Relaxed structures from a DFT study of an N dangling bond (backed by two Si) near the interface of Si3N4 on the polar faces of GaN

They can include metastable forms and reference structures, such as a clean host or a free molecule. Learned potentials proposed many of the starting structures, and made any amorphous part.

A reaction's end (Ga75H22N146Si50, charge +1), relaxed in r2SCAN:
293
Lattice="11.4786 0 0 -0.4415 11.4701 0 -0.2932 -0.2245 23.9293" pbc="T T T"
H 7.215 10.286 0.014
N 10.149 1.216 0.426
N 0.03 6.625 0.546
N 9.18 4.399 0.686
N 1.683 0.422 0.822
N 6.974 1.966 0.802
N 3.829 2.71 0.839
N 0.753 3.559 0.832
N 6.129 4.979 0.761
N 2.161 8.851 0.823
N 10.535 9.629 0.777
N 4.294 11.086 0.78
N 3.053 5.771 0.855
N 8.301 7.35 0.922
N 5.26 8.078 0.887
N 7.409 10.402 0.999
Ga 8.816 2.51 1.26
Ga 10.134 7.834 1.349
Ga 9.231 10.955 1.317
Ga 0.407 1.668 1.351
Ga 5.62 3.229 1.442
Ga 10.956 4.881 1.42
Ga 4.74 6.269 1.415
Ga 1.78 7.025 1.366
Ga 0.836 10.175 1.383
Ga 6.491 0.197 1.478
Ga 3.357 0.895 1.459
Ga 2.565 4.088 1.467
Ga 7.844 5.561 1.464
Ga 3.903 9.325 1.492
Ga 6.995 8.602 1.556
N 8.775 2.493 3.236
N 0.346 1.736 3.325
N 10.961 4.825 3.336
N 1.689 7.085 3.347
N 10.101 7.842 3.307
N 9.212 10.932 3.288
N 6.527 0.206 3.392
N 3.466 0.944 3.401
N 5.656 3.249 3.362
N 2.566 3.998 3.404
N 7.869 5.545 3.377
N 4.81 6.311 3.38
N 3.906 9.361 3.407
N 0.81 10.12 3.353
N 6.996 8.611 3.456
Ga 1.671 0.444 3.993
Ga 10.087 1.227 3.989
Ga 7.007 1.993 3.99
Ga 3.887 2.727 4.037
Ga 0.798 3.503 4
Ga 9.206 4.266 3.98
Ga 6.099 5.034 4.028
Ga 3.018 5.804 3.99
Ga -0.056 6.598 4.019
Ga 8.349 7.334 4.02
Ga 2.115 8.857 4.024
Ga 10.528 9.64 3.977
Ga 7.455 10.419 4.012
Ga 5.223 8.079 4.061
Ga 4.329 11.152 4.063
N 10.086 1.221 5.944
N 7.004 1.984 5.934
N 0.805 3.505 5.949
N 9.21 4.266 5.923
N 3.018 5.801 5.947
N 10.523 9.644 5.931
N 1.682 0.454 5.958
N 3.9 2.739 5.976
N 6.11 5.026 5.959
N -0.071 6.578 5.96
N 8.339 7.34 5.954
N 5.223 8.091 5.988
N 2.125 8.872 5.967
N 7.447 10.412 5.953
N 4.34 11.156 5.996
Ga 6.554 0.202 6.61
Ga 3.44 0.961 6.628
Ga 0.375 1.728 6.627
Ga 8.763 2.489 6.595
Ga 5.667 3.242 6.604
Ga 2.571 4.021 6.606
Ga 10.976 4.784 6.592
Ga 7.881 5.548 6.566
Ga 4.779 6.296 6.606
Ga 1.708 7.082 6.598
Ga 10.1 7.874 6.605
Ga 6.999 8.62 6.581
Ga 3.889 9.366 6.617
Ga 0.804 10.147 6.625
Ga 9.212 10.908 6.612
N 8.757 2.493 8.538
N 5.665 3.233 8.546
N 10.989 4.787 8.539
N 7.878 5.561 8.498
N 4.787 6.285 8.546
N 1.715 7.085 8.535
N 10.107 7.902 8.549
N 6.995 8.624 8.519
N 6.545 0.191 8.562
N 3.443 0.964 8.576
N 0.386 1.724 8.594
N 2.575 4.015 8.558
N 3.89 9.354 8.55
N 0.814 10.145 8.591
N 9.212 10.907 8.567
Ga 9.204 4.298 9.133
Ga -0.056 6.597 9.142
Ga 8.333 7.351 9.124
Ga 5.232 8.08 9.145
Ga 10.085 1.224 9.201
Ga 6.991 1.976 9.195
Ga 3.894 2.747 9.223
Ga 0.83 3.511 9.245
Ga 6.127 5.015 9.162
Ga 3.011 5.797 9.203
Ga 2.131 8.855 9.226
Ga 7.442 10.394 9.193
Ga 4.315 11.137 9.182
Ga 1.704 0.439 9.288
Ga 10.543 9.677 9.288
N 8.345 7.374 11.037
N 10.063 1.24 11.137
N 9.198 4.337 11.053
N 6.142 4.982 11.109
N 3.005 5.798 11.146
N -0.059 6.631 11.059
N 5.246 8.044 11.078
N 4.277 11.091 11.115
N 6.993 1.957 11.158
N 3.895 2.754 11.174
N 0.827 3.524 11.24
N 2.146 8.829 11.18
N 7.43 10.391 11.157
N 1.717 0.425 11.267
N 10.554 9.739 11.317
Ga 6.476 0.151 11.718
Ga 8.774 2.562 11.702
Ga 10.96 4.865 11.657
Ga 7.871 5.62 11.72
Ga 4.797 6.249 11.707
Ga 10.092 7.894 11.735
Ga 6.999 8.584 11.706
Ga 5.668 3.215 11.778
Ga 1.675 7.047 11.819
Ga 3.932 9.279 11.754
Ga 3.489 0.961 11.869
Ga 0.351 1.709 11.857
Ga 2.603 4.049 11.927
Ga 9.127 10.997 11.872
Ga 0.929 10.1 12.011
H 3.764 1.115 13.448
H 0.208 1.519 13.394
N 6.106 -0.012 13.549
N 8.948 2.946 13.553
N 10.795 5.195 13.589
N 8.083 5.772 13.635
N 5.015 6.097 13.602
N 10.001 7.816 13.632
N 6.987 8.279 13.596
N 1.405 7.119 13.743
N 4.062 8.675 13.745
N 2.954 4.268 13.802
N 9.029 -0.013 13.933
N 5.583 3.128 13.867
H -0.012 4.531 14.005
N 1.572 9.809 13.958
H 6.555 3.378 14.086
Si 9.151 4.568 14.084
H 4.267 9.613 14.125
Si 8.404 7.415 14.15
Si 5.499 7.604 14.195
Si -0.215 6.831 14.267
Si 4.561 4.643 14.356
H 0.449 2.657 14.454
Si 2.387 8.329 14.482
H 9.328 10.959 14.481
Si 5.604 1.322 14.575
Si 6.964 11.164 14.618
Si 8.838 1.707 14.712
N 0.555 3.393 15.158
Si 0.901 10.593 15.249
N 7.259 1.364 15.282
Si 2.179 3.898 15.27
N 1.528 0.801 15.505
N 10.676 10.64 15.675
N 9.205 4.322 15.752
N 4.661 0.452 15.907
N 10.097 1.83 15.914
N 3.374 2.733 15.854
N 5.698 7.639 15.908
N 8.473 7.85 15.86
N 6.594 10.164 15.93
N -0.383 6.781 16.019
N 4.716 4.827 16.088
Si 10.615 3.454 16.175
N 2.808 8.033 16.174
Si -0.096 0.801 16.275
Si 3.026 1.169 16.28
H 9.043 5.114 16.361
N 1.958 5.245 16.404
Si 7.042 8.577 16.442
Si 9.81 7.577 16.899
Si 4.38 7.92 16.902
N 1.295 10.024 16.895
Si 5.273 10.854 16.913
Si 4.547 3.337 16.981
H 6.432 2.056 17.068
Si 3.455 5.387 17.202
Si 0.505 5.745 17.156
Si -0.358 10.192 17.294
N 4.253 9.569 17.535
N 11.074 4.202 17.619
Si 2.515 9.161 17.599
N 5.708 2.361 17.727
N 2.602 1.343 17.932
H 6.808 6.045 17.859
N 10.313 8.908 17.94
N -0.134 0.312 18
N 9.4 6.433 18.098
N 4.072 6.689 18.106
N 6.858 0.111 18.171
N 3.511 3.998 18.205
N 7.091 8.757 18.158
H 2.041 0.608 18.335
H 8.788 2.125 18.567
N 0.611 6.737 18.597
Si 7.931 5.992 18.807
Si 2.681 2.726 18.933
Si 7.38 10.352 18.875
Si 5.918 1.262 19.141
N 9.638 2.197 19.125
Si 10.065 3.881 19.054
N 8.357 4.423 19.345
N 2.113 8.846 19.339
Si 10.37 0.679 19.408
Si 10.57 6.507 19.379
N 8.986 10.667 19.491
Si 10.116 9.293 19.639
Si 6.508 8.123 19.723
Si 4.28 6.269 19.823
Si 1.612 7.264 19.944
N 4.986 -0.075 19.959
N 1.311 3.026 19.966
N 3.821 2.293 20.125
N 10.929 4.97 20.084
N 5.44 4.885 20.181
N 2.573 5.856 20.281
N 7.503 6.862 20.266
N 9.905 7.771 20.325
N 4.901 7.916 20.279
N 6.645 9.756 20.321
N 6.419 2.444 20.393
Si 7.12 4.028 20.436
N 2.152 0.315 20.519
Si 1.131 4.651 20.61
N -0.026 9.889 20.598
Si 1.716 10.059 20.581
Si 3.784 0.734 20.797
Si 4.904 3.353 20.764
Si 4.782 9.724 20.801
Si 1.138 1.598 21.046
N 10.997 0.947 21.128
H -0.387 10.698 21.117
Si 8.699 7.387 21.478
H 0.168 8.23 21.526
N 0.709 7.366 21.57
H 7.636 0.934 21.673
N 3.135 9.868 21.68
Si 7.255 10.101 21.922
N 8.349 0.322 22.093
N 7.362 4.279 22.187
N 0.777 4.827 22.323
N 8.216 8.767 22.336
N 4.531 3.62 22.427
N 9.545 6.031 22.372
N 5.526 10.138 22.41
N 4.098 0.938 22.481
Si 9.8 1.268 22.476
N 1.678 2.297 22.538
N 10.116 3.036 22.52
H 5.499 6.132 22.566
Si -0.159 6.236 22.648
Si 8.972 4.402 22.833
Si 5.784 4.733 22.935
Si 3.417 2.4 23.043
Si 0.382 3.351 23.039
Si 4.039 10.808 22.952
H 6.605 1.693 23.713
H 1.924 8.62 23.73
H 10.169 9.386 23.685
H 7.956 7.278 23.84
H 5.001 7.908 23.796

A reaction's end (Ga75H22N146Si50, charge +1), relaxed in r2SCAN under constraints:
293
Lattice="11.4786 0 0 -0.4415 11.4701 0 -0.2932 -0.2245 23.9293" pbc="T T T"
H 7.305 10.3 0.01
N 10.148 1.246 0.481
N 6.95 2.027 0.529
N 0.023 6.632 0.54
N 9.172 4.417 0.695
N 1.669 0.436 0.835
N 0.745 3.567 0.834
N 6.104 5.012 0.773
N 2.155 8.866 0.827
N 10.525 9.643 0.772
N 4.279 11.103 0.779
N 3.805 2.71 0.856
N 3.043 5.786 0.855
N 8.29 7.373 0.915
N 5.251 8.094 0.892
N 7.414 10.421 1.004
Ga 8.79 2.517 1.199
Ga 10.121 7.85 1.34
Ga 9.232 10.986 1.316
Ga 6.504 0.257 1.364
Ga 0.391 1.682 1.371
Ga 5.623 3.227 1.389
Ga 10.95 4.888 1.424
Ga 4.72 6.295 1.433
Ga 1.768 7.04 1.366
Ga 0.823 10.186 1.383
Ga 3.342 0.894 1.478
Ga 2.549 4.106 1.469
Ga 7.838 5.589 1.455
Ga 3.9 9.341 1.496
Ga 6.986 8.628 1.555
N 8.75 2.503 3.196
N 6.526 0.24 3.313
N 0.344 1.749 3.341
N 5.656 3.254 3.317
N 10.956 4.834 3.338
N 1.682 7.096 3.348
N 10.096 7.852 3.302
N 9.212 10.942 3.293
N 3.458 0.953 3.41
N 2.561 4.011 3.405
N 7.862 5.561 3.369
N 4.801 6.324 3.388
N 3.902 9.374 3.409
N 0.804 10.129 3.356
N 6.988 8.627 3.456
Ga 1.663 0.451 4
Ga 10.073 1.242 3.972
Ga 7 2.003 3.966
Ga 3.887 2.739 4.021
Ga 0.793 3.514 4.005
Ga 9.193 4.271 3.96
Ga 6.094 5.038 4.01
Ga 3.009 5.815 3.994
Ga -0.064 6.609 4.017
Ga 8.343 7.349 4.014
Ga 2.11 8.87 4.024
Ga 10.521 9.65 3.977
Ga 7.445 10.445 3.982
Ga 4.341 11.17 4.037
Ga 5.221 8.093 4.063
N 10.08 1.232 5.935
N 6.999 1.99 5.916
N 9.206 4.271 5.91
N 6.107 5.029 5.945
N 3.015 5.807 5.949
N 10.521 9.65 5.932
N 7.44 10.424 5.934
N 1.681 0.459 5.963
N 3.901 2.747 5.964
N 0.805 3.513 5.953
N -0.073 6.585 5.96
N 8.336 7.348 5.95
N 5.221 8.098 5.99
N 2.125 8.879 5.968
N 4.346 11.165 5.978
Ga 6.554 0.21 6.602
Ga 3.444 0.967 6.617
Ga 0.37 1.734 6.621
Ga 8.758 2.496 6.585
Ga 5.667 3.247 6.595
Ga 2.572 4.025 6.603
Ga 10.972 4.79 6.587
Ga 7.879 5.553 6.555
Ga 4.779 6.301 6.601
Ga 1.706 7.088 6.598
Ga 10.097 7.88 6.602
Ga 6.999 8.631 6.572
Ga 3.891 9.376 6.61
Ga 0.801 10.151 6.625
Ga 9.206 10.916 6.599
N 8.757 2.495 8.532
N 5.667 3.234 8.54
N 10.99 4.788 8.537
N 7.879 5.563 8.491
N 4.79 6.286 8.544
N 1.718 7.085 8.537
N 10.108 7.902 8.549
N 6.998 8.628 8.515
N 3.893 9.358 8.548
N 6.547 0.194 8.556
N 3.448 0.964 8.57
N 0.386 1.726 8.591
N 2.579 4.015 8.557
N 0.815 10.145 8.591
N 9.211 10.909 8.56
Ga 9.204 4.299 9.128
Ga -0.054 6.598 9.14
Ga 8.334 7.352 9.121
Ga 5.236 8.081 9.141
Ga 10.086 1.225 9.194
Ga 6.993 1.976 9.191
Ga 3.897 2.746 9.22
Ga 0.834 3.511 9.241
Ga 6.13 5.015 9.159
Ga 3.015 5.796 9.203
Ga 2.135 8.857 9.223
Ga 7.443 10.396 9.19
Ga 4.319 11.14 9.183
Ga 1.706 0.44 9.28
Ga 10.543 9.677 9.282
N 8.35 7.369 11.036
N 10.069 1.236 11.133
N 9.203 4.333 11.051
N 6.148 4.977 11.11
N -0.054 6.628 11.059
N 5.253 8.039 11.078
N 4.284 11.088 11.119
N 6.999 1.953 11.157
N 3.902 2.748 11.174
N 0.837 3.521 11.24
N 3.013 5.793 11.15
N 2.152 8.825 11.179
N 7.433 10.389 11.159
N 1.72 0.421 11.258
N 10.558 9.734 11.316
Ga 6.481 0.149 11.727
Ga 8.78 2.557 11.697
Ga 10.968 4.859 11.651
Ga 7.878 5.615 11.719
Ga 4.804 6.244 11.71
Ga 10.098 7.889 11.736
Ga 7.006 8.58 11.706
Ga 5.674 3.208 11.774
Ga 1.681 7.043 11.817
Ga 3.938 9.274 11.751
Ga 3.489 0.955 11.873
Ga 0.357 1.704 11.851
Ga 2.614 4.044 11.932
Ga 9.133 10.993 11.866
Ga 0.935 10.097 12.005
H 3.725 1.096 13.448
H 0.219 1.513 13.39
N 6.124 -0.001 13.568
N 8.958 2.935 13.55
N 10.809 5.182 13.587
N 8.095 5.761 13.637
N 5.03 6.088 13.609
N 10.012 7.803 13.637
N 7 8.273 13.6
N 1.418 7.105 13.745
N 4.074 8.664 13.748
N 2.981 4.249 13.813
N 9.043 -0.023 13.936
N 5.608 3.119 13.876
H 0.005 4.518 13.998
N 1.587 9.796 13.959
H 6.584 3.374 14.077
Si 9.165 4.556 14.082
H 4.275 9.604 14.126
Si 8.415 7.404 14.154
Si 5.512 7.597 14.198
Si -0.202 6.816 14.268
Si 4.587 4.631 14.364
H 0.479 2.647 14.456
Si 2.399 8.316 14.483
H 9.347 10.95 14.48
Si 5.652 1.332 14.606
Si 6.984 11.156 14.633
Si 8.863 1.696 14.71
N 0.583 3.382 15.162
N 7.293 1.36 15.309
Si 2.206 3.885 15.28
Si 0.918 10.581 15.251
N 1.553 0.789 15.511
N 10.693 10.629 15.671
N 9.226 4.308 15.75
N 4.7 0.472 15.938
N 10.125 1.818 15.905
N 3.413 2.727 15.881
N 5.709 7.635 15.912
N 8.483 7.832 15.867
N -0.367 6.758 16.022
N 6.618 10.16 15.952
N 4.751 4.815 16.103
Si 10.637 3.439 16.172
N 2.82 8.015 16.179
Si -0.078 0.785 16.279
Si 3.05 1.16 16.284
H 9.075 5.103 16.355
N 1.979 5.227 16.419
Si 7.056 8.565 16.456
Si 9.824 7.553 16.901
Si 4.393 7.915 16.905
N 1.302 10.006 16.895
Si 5.291 10.846 16.932
Si 4.591 3.332 17.012
H 6.514 2.098 17.216
Si 3.477 5.374 17.207
Si 0.518 5.724 17.163
Si -0.352 10.173 17.293
N 4.258 9.562 17.537
N 11.086 4.178 17.623
Si 2.522 9.148 17.603
N 5.764 2.4 17.846
H 6.822 5.994 17.815
N 2.622 1.323 17.935
N 10.325 8.882 17.938
N -0.122 0.294 17.999
N 9.413 6.396 18.094
N 4.094 6.676 18.111
N 6.828 0.098 18.214
N 3.544 3.995 18.226
N 7.087 8.735 18.174
H 2.022 0.609 18.322
H 8.784 2.1 18.52
N 0.615 6.711 18.608
Si 7.936 5.957 18.776
Si 2.736 2.701 18.934
Si 7.365 10.334 18.906
N 9.626 2.172 19.089
Si 10.055 3.852 19.05
Si 5.833 1.209 19.198
N 2.114 8.831 19.343
Si 10.366 0.663 19.405
N 8.332 4.388 19.362
Si 10.573 6.477 19.39
N 8.985 10.645 19.466
Si 10.106 9.271 19.636
Si 6.515 8.093 19.741
Si 4.269 6.262 19.824
Si 1.61 7.253 19.949
N 4.981 -0.14 20.002
N 3.982 2.21 20.036
N 1.415 3.021 20
N 10.936 4.928 20.08
N 5.444 4.823 20.202
N 7.49 6.793 20.245
N 2.582 5.848 20.29
N 9.885 7.745 20.32
N 4.906 7.875 20.305
N 6.648 9.715 20.349
N 2.151 0.31 20.51
Si 7.108 4.138 20.511
Si 1.145 4.636 20.619
N -0.035 9.874 20.597
Si 1.706 10.045 20.584
N 6.447 2.404 20.678
Si 3.777 0.681 20.819
Si 4.796 9.677 20.849
Si 4.861 3.351 20.854
Si 1.126 1.582 21.043
N 10.998 0.959 21.084
H -0.402 10.69 21.106
H 6.873 1.901 21.447
Si 8.684 7.339 21.482
H 0.156 8.206 21.517
N 0.7 7.344 21.559
N 3.116 9.862 21.693
Si 7.296 10.107 21.949
N 8.483 0.146 22.173
N 7.333 4.334 22.241
N 0.775 4.802 22.326
N 9.553 5.994 22.358
N 8.143 8.662 22.351
N 5.513 10.11 22.435
N 4.09 0.944 22.485
Si 9.75 1.178 22.476
N 10.089 3.003 22.53
N 4.45 3.644 22.467
H 5.418 6.149 22.55
N 1.646 2.266 22.551
Si -0.16 6.216 22.649
Si 8.977 4.388 22.855
Si 0.342 3.327 23.04
Si 5.732 4.774 22.968
Si 4.033 10.798 22.961
Si 3.359 2.376 23.077
H 6.59 1.857 23.386
H 1.921 8.638 23.734
H 10.157 9.408 23.68
H 7.941 7.347 23.833
H 4.998 7.932 23.802

A reaction's end (Ga75H22N146Si50, charge +1), relaxed in HSE06:
293
Lattice="11.4786 0 0 -0.4415 11.4701 0 -0.2932 -0.2245 23.9293" pbc="T T T"
H 7.369 10.238 0.034
N 0.014 6.62 0.54
N 9.174 4.395 0.66
N 6.956 1.963 0.827
N 3.803 2.707 0.821
N 0.704 3.524 0.794
N 6.104 4.973 0.765
N 2.131 8.858 0.847
N 4.29 11.082 0.756
N 1.643 0.432 0.869
N 10.043 1.207 0.916
N 3.023 5.764 0.876
N 8.281 7.349 0.931
N 5.23 8.064 0.902
N 10.491 9.638 0.852
N 7.402 10.376 1.033
Ga 3.345 0.889 1.448
Ga 8.665 2.507 1.371
Ga 5.652 3.162 1.422
Ga 10.932 4.859 1.413
Ga 4.718 6.248 1.43
Ga 1.76 7.026 1.381
Ga 10.116 7.827 1.372
Ga 0.804 10.181 1.42
Ga 6.517 0.255 1.454
Ga 0.38 1.666 1.458
Ga 2.542 4.071 1.456
Ga 7.827 5.55 1.459
Ga 3.888 9.336 1.491
Ga 9.181 10.896 1.539
Ga 6.959 8.594 1.579
N 10.943 4.814 3.335
N 10.084 7.828 3.331
N 6.514 0.179 3.411
N 3.451 0.934 3.401
N 0.337 1.732 3.409
N 8.749 2.51 3.354
N 5.62 3.25 3.377
N 2.535 3.987 3.398
N 7.853 5.538 3.377
N 4.788 6.301 3.391
N 1.668 7.078 3.36
N 3.886 9.355 3.411
N 0.786 10.113 3.39
N 6.973 8.594 3.479
N 9.184 10.897 3.451
Ga 1.667 0.436 4.022
Ga 10.061 1.233 4.049
Ga 6.969 1.982 3.995
Ga 3.868 2.722 4.032
Ga 0.78 3.503 4.029
Ga 9.186 4.269 4.016
Ga 6.078 5.017 4.027
Ga 2.997 5.789 3.986
Ga -0.074 6.581 4.026
Ga 8.326 7.321 4.031
Ga 2.101 8.851 4.033
Ga 10.521 9.613 4.042
Ga 5.198 8.068 4.067
Ga 7.406 10.4 4.07
Ga 4.32 11.147 4.062
N 3.002 5.79 5.949
N 1.671 0.442 5.986
N 10.072 1.215 6
N 6.978 1.973 5.958
N 3.877 2.731 5.981
N 0.79 3.503 5.976
N 9.197 4.271 5.958
N 6.097 5.021 5.967
N -0.085 6.567 5.97
N 8.324 7.332 5.969
N 5.205 8.081 5.998
N 2.113 8.862 5.979
N 10.517 9.626 5.984
N 7.422 10.397 6.005
N 4.321 11.148 6.005
Ga 6.531 0.197 6.624
Ga 3.429 0.955 6.635
Ga 0.364 1.721 6.643
Ga 8.737 2.486 6.604
Ga 5.647 3.234 6.602
Ga 2.559 4.013 6.611
Ga 10.962 4.779 6.611
Ga 7.862 5.544 6.578
Ga 4.763 6.286 6.603
Ga 1.695 7.071 6.598
Ga 10.085 7.856 6.622
Ga 6.98 8.604 6.597
Ga 3.877 9.359 6.619
Ga 0.798 10.137 6.646
Ga 9.195 10.896 6.632
N 7.864 5.556 8.511
N 4.773 6.278 8.549
N 1.704 7.075 8.538
N 6.984 8.61 8.535
N 6.529 0.183 8.579
N 3.433 0.957 8.589
N 0.378 1.717 8.612
N 8.741 2.489 8.553
N 5.649 3.228 8.551
N 2.564 4.008 8.566
N 10.979 4.78 8.558
N 10.096 7.888 8.567
N 3.881 9.345 8.556
N 0.808 10.138 8.613
N 9.201 10.896 8.588
Ga 9.191 4.293 9.132
Ga -0.064 6.589 9.148
Ga 8.322 7.341 9.133
Ga 5.221 8.07 9.144
Ga 10.073 1.218 9.197
Ga 6.975 1.97 9.192
Ga 3.883 2.741 9.222
Ga 0.822 3.504 9.246
Ga 6.113 5.008 9.158
Ga 3.001 5.789 9.2
Ga 2.125 8.843 9.222
Ga 7.428 10.383 9.191
Ga 4.302 11.128 9.183
Ga 1.696 0.434 9.295
Ga 10.534 9.665 9.289
N 8.341 7.367 11.047
N 10.055 1.236 11.136
N 9.191 4.334 11.055
N 6.136 4.974 11.107
N 3 5.792 11.145
N -0.063 6.623 11.067
N 5.243 8.036 11.079
N 4.266 11.079 11.118
N 6.98 1.951 11.157
N 3.886 2.749 11.178
N 0.821 3.52 11.241
N 2.143 8.814 11.176
N 7.422 10.381 11.157
N 1.713 0.423 11.285
N 10.549 9.731 11.322
Ga 10.953 4.855 11.647
Ga 6.47 0.143 11.703
Ga 8.761 2.557 11.683
Ga 7.863 5.612 11.713
Ga 4.793 6.242 11.696
Ga 10.09 7.885 11.734
Ga 6.995 8.576 11.703
Ga 3.926 9.267 11.745
Ga 0.34 1.708 11.847
Ga 5.66 3.211 11.768
Ga 1.672 7.038 11.814
Ga 9.12 10.991 11.85
Ga 3.492 0.956 11.861
Ga 2.595 4.046 11.919
Ga 0.928 10.089 11.987
H 0.173 1.55 13.396
N 6.095 -0.024 13.534
H 3.819 1.135 13.456
N 8.929 2.949 13.533
N 10.798 5.174 13.588
N 8.085 5.763 13.63
N 5.019 6.084 13.588
N 10.008 7.793 13.634
N 6.993 8.267 13.597
N 1.407 7.105 13.744
N 4.073 8.65 13.738
N 2.934 4.277 13.8
N 9.013 -0.009 13.911
N 5.569 3.126 13.859
N 1.618 9.787 13.921
H -0.013 4.514 14.001
H 6.538 3.378 14.081
Si 9.15 4.559 14.069
Si 8.409 7.398 14.141
H 4.275 9.588 14.114
Si 5.506 7.586 14.182
Si 4.547 4.638 14.339
Si -0.211 6.806 14.258
H 0.441 2.689 14.448
H 9.318 10.966 14.444
Si 5.583 1.32 14.536
Si 2.404 8.308 14.464
Si 6.952 11.168 14.596
Si 8.816 1.704 14.673
N 7.243 1.363 15.25
N 0.559 3.378 15.197
Si 0.962 10.591 15.194
Si 2.183 3.904 15.277
N 1.578 0.803 15.423
N 10.725 10.644 15.567
N 9.2 4.316 15.741
N 3.389 2.753 15.842
N 4.667 0.463 15.885
N 10.087 1.82 15.861
N 5.704 7.636 15.896
N 8.481 7.839 15.851
N 6.602 10.169 15.913
N -0.387 6.739 16.014
Si -0.056 0.82 16.116
N 4.709 4.852 16.066
Si 3.05 1.184 16.245
Si 10.59 3.436 16.168
N 2.814 8.028 16.166
H 9.036 5.108 16.344
N 1.948 5.225 16.435
Si 7.047 8.58 16.41
Si 9.824 7.571 16.878
Si 4.394 7.934 16.889
N 1.314 10.051 16.858
Si 5.285 10.874 16.891
H 6.439 2.046 17.017
Si 4.571 3.36 16.952
Si 3.466 5.406 17.194
Si 0.493 5.727 17.163
Si -0.35 10.21 17.192
N 4.257 9.586 17.501
Si 2.525 9.167 17.567
N 5.73 2.373 17.679
N 11.022 4.13 17.651
N -0.131 0.37 17.837
N 2.601 1.375 17.884
H 6.833 6.065 17.852
N 10.343 8.929 17.881
N 6.868 0.142 18.138
N 9.432 6.438 18.097
N 4.082 6.711 18.097
N 7.106 8.769 18.125
N 3.564 4.023 18.193
H 2.138 0.609 18.343
N 0.622 6.736 18.584
Si 7.957 6.03 18.801
Si 7.39 10.372 18.812
Si 2.738 2.746 18.893
Si 5.911 1.31 19.117
H 8.579 2.167 19.094
Si 10.048 3.942 19.098
Si 10.454 0.626 19.233
N 2.129 8.847 19.307
N 8.366 4.454 19.358
Si 10.596 6.529 19.384
N 9.025 10.677 19.408
N 9.519 2.16 19.492
Si 10.159 9.305 19.583
Si 6.533 8.152 19.697
Si 4.297 6.311 19.814
N 5.035 -0.059 19.924
N 1.4 3.085 19.939
Si 1.623 7.277 19.928
N 3.898 2.269 20.05
N 10.96 4.994 20.09
N 5.435 4.93 20.176
N 6.44 2.52 20.341
N 2.592 5.886 20.276
N 7.527 6.893 20.253
N 9.924 7.805 20.296
N 4.931 7.958 20.254
N 6.69 9.787 20.272
N 2.212 0.324 20.442
Si 7.08 4.123 20.438
N 0.018 9.911 20.535
Si 1.769 10.072 20.541
Si 1.182 4.684 20.617
Si 4.91 3.373 20.744
Si 3.834 0.725 20.777
N 11.12 0.974 20.847
Si 4.835 9.775 20.775
Si 1.229 1.627 20.953
H -0.353 10.688 21.086
Si 9.655 1.66 21.427
N 0.705 7.358 21.543
Si 8.722 7.439 21.465
H 0.162 8.218 21.498
N 3.195 9.909 21.638
Si 7.313 10.186 21.844
N 8.457 0.464 21.942
N 7.332 4.35 22.171
N 0.769 4.81 22.321
N 8.263 8.852 22.281
H 7.698 0.986 22.393
N 10.065 3.05 22.377
N 4.494 3.638 22.389
N 9.539 6.062 22.352
N 5.596 10.231 22.363
N 4.095 0.952 22.452
N 1.67 2.277 22.487
H 5.436 6.125 22.573
Si -0.164 6.23 22.65
Si 8.93 4.437 22.83
Si 4.091 10.848 22.942
Si 3.418 2.4 23.033
Si 0.369 3.309 23.004
Si 5.747 4.732 22.95
H 9.712 0.883 23.835
H 4.98 7.879 23.814
H 1.885 8.636 23.757
H 10.07 9.446 23.768
H 7.943 7.26 23.852
